Relaxed surfaces of Ti3SnN2 (P63/mmc)

Miller indices refer to the conventional cell with roughly a = 3.1 Å, c = 18.2 Å. A slab's termination, or an adsorbate's site, needn't be the most stable one. Unless it was free, the lattice is the bulk crystal's, which may come from another functional.

A (10-10) slab (16 N, 8 Sn and 24 Ti atoms), relaxed in r2SCAN with the first 24 atoms held:
48
Lattice="3.0635 0 0 0 18.6277 0 0 0 27.9655" pbc="T T F"
N 1.532 1.226 11.772
N 1.532 8.088 11.772
Ti 1.532 11.647 11.772
Ti 1.532 16.294 11.772
Ti 0 0 12.656
Sn 0 4.657 12.656
Ti 0 9.314 12.656
Sn 0 13.971 12.656
Ti 1.532 2.333 13.541
Ti 1.532 6.98 13.541
N 1.532 10.539 13.541
N 1.532 17.402 13.541
N 0 1.226 14.425
N 0 8.088 14.425
Ti 0 11.647 14.425
Ti 0 16.294 14.425
Ti 1.532 0 15.309
Sn 1.532 4.657 15.309
Ti 1.532 9.314 15.309
Sn 1.532 13.971 15.309
Ti 0 2.333 16.194
Ti 0 6.98 16.194
N 0 10.539 16.194
N 0 17.402 16.194
Sn 0 4.657 7.117
Ti 1.532 2.286 8.44
Ti 1.532 7.028 8.44
N 0 1.144 9.117
N 0 8.17 9.117
Sn 1.532 4.657 9.894
Ti 1.532 0.045 10.151
Ti 1.532 9.269 10.151
Ti 0 2.369 10.91
Ti 0 6.945 10.91
N 0 10.596 10.9
N 0 17.345 10.9
N 1.532 1.282 17.066
N 1.532 8.031 17.066
Ti 1.532 11.683 17.056
Ti 1.532 16.259 17.056
Ti 0 9.359 17.815
Ti 0 18.583 17.815
Sn 0 13.971 18.071
N 1.532 10.458 18.848
N 1.532 17.483 18.848
Ti 0 11.6 19.525
Ti 0 16.342 19.525
Sn 1.532 13.971 20.848

A (10-12) slab (20 N, 10 Sn and 30 Ti atoms), relaxed in r2SCAN:
60
Lattice="3.0635 0 0 0 19.3687 0 0 0 29.587" pbc="T T F"
Ti 1.532 6.349 7.695
Sn 1.532 3.6 7.828
N 0 7.282 8.545
Ti 0 1.163 8.887
N 1.532 19.272 9.232
Ti 1.532 8.036 9.843
Ti 0 5.621 9.936
Ti 0 17.98 9.94
N 1.532 16.514 10.282
Sn 1.532 12.774 10.501
Ti 0 15.29 10.794
Sn 0 3.047 10.873
N 0 9.082 10.88
N 1.532 6.488 11.125
Ti 1.532 0.59 11.303
Ti 1.532 9.918 11.886
N 0 18.627 11.857
Ti 0 7.437 12.312
Ti 1.532 17.229 12.366
Ti 1.532 4.969 12.48
N 0 15.791 12.751
Sn 0 12.014 13.228
Ti 1.532 14.442 13.272
N 1.532 8.448 13.384
Sn 1.532 2.3 13.607
N 0 5.79 13.661
Ti 0 19.232 13.819
N 1.532 17.906 14.362
Ti 0 9.271 14.547
Ti 1.532 6.777 14.794
Ti 0 16.461 14.794
Ti 0 4.283 15.04
N 1.532 15.017 15.225
Ti 0 13.691 15.768
N 0 7.763 15.926
Sn 1.532 11.254 15.98
N 1.532 5.106 16.203
Ti 1.532 18.48 16.315
Sn 0 1.54 16.359
N 0 17.132 16.836
Ti 1.532 8.585 17.107
Ti 1.532 15.693 17.221
Ti 0 6.117 17.275
Ti 1.532 3.636 17.701
N 0 14.296 17.73
Ti 1.532 12.964 18.284
N 1.532 7.066 18.462
N 0 4.472 18.707
Sn 0 10.507 18.714
Ti 0 17.632 18.793
Sn 1.532 0.78 19.086
N 1.532 16.409 19.305
Ti 0 14.942 19.647
Ti 1.532 5.518 19.744
Ti 0 7.933 19.651
N 1.532 13.65 20.355
Ti 0 12.391 20.7
N 0 6.272 21.042
Sn 1.532 9.954 21.759
Ti 1.532 7.205 21.892

A (10-11) slab (16 N, 8 Sn and 24 Ti atoms), relaxed in r2SCAN with the first 21 atoms held:
48
Lattice="3.0635 0 0 1.5318 18.8156 0 0 0 27.9431" pbc="T T F"
N 3.064 9.935 11.682
Ti 1.532 18.067 11.947
N 1.532 7.384 12.212
Sn 3.064 3.862 12.603
N 3.064 16.729 12.649
Ti 1.532 10.907 12.713
Ti 1.532 1.437 13.151
Ti 3.064 8.473 13.26
Ti 1.532 15.508 13.369
Ti 1.532 6.038 13.806
N 3.064 0.216 13.87
Sn 3.064 13.083 13.916
N 1.532 9.561 14.308
Ti 3.064 17.693 14.573
N 3.064 7.01 14.838
Sn 1.532 3.488 15.23
Ti 3.064 10.533 15.34
N 1.532 16.355 15.276
Ti 3.064 1.063 15.778
Ti 1.532 8.098 15.886
Ti 3.064 15.134 15.995
Sn 3.063 4.65 7.115
Ti 1.531 2.127 8.097
N 3.063 0.906 8.603
Ti 1.532 6.798 8.762
Ti 3.064 18.504 9.472
N 3.064 7.826 9.589
Sn 1.532 4.253 9.869
N 1.532 17.09 10.03
Ti 3.064 1.85 10.561
Ti 1.532 8.784 10.772
Ti 3.064 15.955 10.757
Sn 1.532 13.451 11.004
Ti 3.064 6.366 11.193
N 1.532 0.585 11.273
Ti 3.064 5.728 16.405
N 3.064 18.733 16.494
Sn 1.532 12.696 16.715
N 3.063 9.204 16.888
Ti 1.532 17.318 17.052
N 1.532 6.595 17.427
N 3.064 16.101 17.932
Ti 1.532 10.219 17.954
Ti 3.063 7.799 18.336
Ti 1.533 14.878 18.426
N 1.532 8.72 19.524
Sn 3.064 12.506 19.765
Ti 3.063 9.772 20.245

A (0001) slab (8 N, 4 Sn and 12 Ti atoms), relaxed in r2SCAN:
24
Lattice="3.0635 0 0 0 5.3062 0 0 0 33.3277" pbc="T T F"
Sn 0 0.614 7.357
Ti 0 3.456 9.689
Ti 1.532 0.825 9.783
N 0 1.739 10.818
N 1.532 4.34 10.755
Ti 1.532 2.61 12.035
Ti 0 5.245 12.025
N 1.532 0.831 13.261
N 0 3.486 13.256
Ti 0 1.722 14.347
Ti 1.532 4.373 14.341
Sn 1.532 2.604 16.663
Sn 0 5.257 16.664
Ti 0 1.72 18.986
Ti 1.532 4.375 18.981
N 1.532 0.833 20.071
N 0 3.484 20.067
Ti 1.532 2.592 21.302
Ti 0 5.263 21.293
N 1.532 4.392 22.51
N 0 1.687 22.572
Ti 0 3.478 23.545
Ti 1.532 0.803 23.639
Sn 1.532 3.267 25.97

A (20-21) slab (32 N, 16 Sn and 48 Ti atoms), relaxed in r2SCAN with the first 52 atoms held:
96
Lattice="3.0635 0 0 1.5318 37.3497 0 0 0 28.8696" pbc="T T F"
Ti 1.532 27.682 11.65
N 3.064 17.107 11.784
N 1.532 7.754 12.004
Ti 3.064 20.657 12.037
Sn 1.532 32.328 11.981
Ti 1.532 11.304 12.257
Ti 1.532 36.973 12.312
Ti 3.064 25.292 12.367
Sn 3.064 4.268 12.643
Ti 1.532 15.939 12.587
N 3.064 28.842 12.62
N 1.532 19.489 12.84
Ti 3.064 8.913 12.974
N 3.064 35.687 13.107
Sn 3.064 13.559 13.304
N 1.532 26.334 13.328
Ti 1.532 1.888 13.36
Ti 3.064 18.204 13.635
Ti 1.532 29.884 13.58
Ti 1.532 6.523 13.69
N 1.532 10.073 13.943
Ti 1.532 34.52 13.911
Sn 3.064 22.849 13.966
N 3.064 0.72 14.163
Ti 3.064 27.494 14.297
N 1.532 16.918 14.43
Sn 3.064 32.139 14.628
N 3.064 7.565 14.651
Ti 1.532 20.468 14.683
Ti 3.064 11.115 14.904
Ti 1.532 25.104 15.013
Ti 3.064 36.784 14.958
Ti 3.064 15.751 15.234
Sn 1.532 4.08 15.289
N 1.532 28.654 15.266
N 3.064 19.3 15.487
Ti 1.532 8.725 15.62
N 1.532 35.499 15.753
Ti 3.064 1.699 16.006
Sn 1.532 13.37 15.951
N 3.064 26.146 15.974
Ti 3.064 29.696 16.227
Ti 3.064 6.335 16.336
Ti 1.532 18.015 16.282
N 3.064 9.885 16.589
Sn 1.532 22.66 16.612
Ti 3.064 34.331 16.557
N 1.532 0.531 16.81
Ti 1.532 27.306 16.943
N 3.064 16.73 17.077
N 1.532 7.377 17.297
Sn 1.532 31.951 17.274
Sn 3.064 4.664 7.119
Ti 1.532 2.208 8.276
Sn 3.064 23.228 8.426
Ti 1.532 6.933 8.606
N 3.064 1.02 8.866
N 3.064 8.025 9.362
Ti 1.532 20.785 9.572
Ti 3.064 37.216 9.817
Sn 1.532 4.465 9.89
Ti 1.532 25.502 9.888
N 3.064 19.599 10.157
Ti 1.532 9.046 10.471
N 1.532 35.832 10.48
N 3.064 26.619 10.604
Ti 3.064 2.11 10.743
Ti 3.064 6.675 11.063
Ti 1.532 18.434 11.127
Sn 1.532 23.046 11.211
N 3.064 10.318 11.313
Ti 3.064 34.766 11.296
N 1.532 0.9 11.544
Ti 3.064 20.22 17.296
Ti 1.532 10.975 17.531
Ti 1.532 36.555 17.464
Ti 3.064 24.979 17.629
Ti 1.532 15.527 17.858
N 3.064 28.485 17.86
Ti 3.064 8.612 18.129
N 1.532 19.149 18.121
N 3.064 35.39 18.429
N 1.532 25.92 18.587
Sn 3.064 13.18 18.707
Ti 3.064 17.777 18.785
Ti 1.532 29.598 18.832
Ti 1.532 34.191 18.976
N 1.532 9.638 19.242
Ti 3.064 27.195 19.4
N 1.532 16.617 19.737
Ti 3.064 10.724 19.997
Ti 3.064 15.432 20.332
Sn 3.064 31.961 20.432
N 1.532 28.205 20.506
Ti 3.064 29.3 21.158
Sn 1.532 12.983 21.484

A (20-23) slab (32 N, 16 Sn and 48 Ti atoms), relaxed in r2SCAN with the first 48 atoms held:
96
Lattice="3.0635 0 0 1.5318 38.096 0 0 0 28.2684" pbc="T T F"
Ti 1.532 20.314 11.621
Ti 1.532 36.987 11.566
Ti 1.532 29.792 11.837
Sn 1.532 13.108 11.89
N 3.064 9.568 12.038
Ti 3.064 27.325 12.215
N 3.064 35.604 12.175
N 3.064 19.046 12.255
N 1.532 6.986 12.391
Sn 3.064 3.446 12.539
Ti 1.532 24.858 12.592
Ti 1.532 34.336 12.808
Ti 1.532 0.989 12.919
Ti 1.532 17.662 12.863
Ti 1.532 10.466 13.135
Sn 3.064 31.879 13.188
N 1.532 28.339 13.336
Ti 3.064 8 13.512
N 3.064 16.279 13.472
N 1.532 37.816 13.552
N 3.064 25.757 13.688
Sn 1.532 22.216 13.836
Ti 1.532 5.533 13.889
Ti 1.532 15.011 14.106
Ti 3.064 19.759 14.216
Ti 3.064 36.433 14.161
Ti 3.064 29.237 14.432
Sn 3.064 12.554 14.485
N 1.532 9.013 14.633
N 1.532 18.491 14.849
Ti 1.532 26.771 14.809
N 1.532 35.05 14.77
N 3.064 6.432 14.986
Sn 1.532 2.891 15.134
Ti 3.064 24.304 15.187
Ti 3.064 33.782 15.403
Ti 3.064 0.434 15.513
Ti 3.064 17.108 15.458
Ti 3.064 9.912 15.729
Sn 1.532 31.325 15.782
N 3.064 27.784 15.93
Ti 1.532 7.445 16.107
N 1.532 15.725 16.067
N 3.064 37.262 16.146
N 1.532 25.203 16.283
Sn 3.064 21.662 16.431
Ti 3.064 4.979 16.484
Ti 3.064 14.457 16.7
Sn 3.064 4.608 7.12
Ti 1.532 25.972 7.763
Ti 1.532 2.024 7.922
Sn 1.532 23.211 8.034
N 3.064 0.77 8.344
N 3.064 26.969 8.555
Ti 1.532 6.64 8.909
Ti 3.064 37.595 9.127
Ti 3.064 20.747 9.207
N 1.532 19.491 9.616
N 1.532 36.146 9.588
Sn 1.532 4.023 9.839
N 3.064 7.607 9.805
Ti 1.532 27.819 9.806
Ti 3.064 25.362 10.007
Ti 3.064 34.961 10.233
Sn 1.532 32.448 10.295
Ti 3.064 1.58 10.362
Ti 3.064 18.232 10.406
N 3.064 28.912 10.812
N 1.532 16.771 10.885
N 1.532 0.268 10.985
Ti 1.532 8.479 11.052
Sn 3.064 22.801 11.063
N 1.532 26.302 11.139
Ti 3.064 6.04 11.305
Ti 3.064 15.622 11.55
Ti 1.532 35.859 16.61
Ti 1.532 19.149 16.771
Ti 1.532 28.779 17.012
N 3.064 8.467 17.18
Ti 3.064 26.29 17.243
Sn 1.532 11.97 17.261
N 3.064 17.998 17.436
N 3.064 34.572 17.402
N 1.532 5.812 17.539
Ti 1.532 33.308 17.778
Ti 1.532 16.538 17.915
Ti 1.532 9.403 18.309
Ti 3.064 6.956 18.522
N 1.532 27.176 18.486
N 3.064 15.279 18.706
Sn 3.064 30.899 18.913
Ti 1.532 14.024 19.115
Ti 3.064 28.165 19.277
N 1.532 7.8 19.769
Sn 3.064 11.562 20.285
Ti 3.064 8.8 20.561
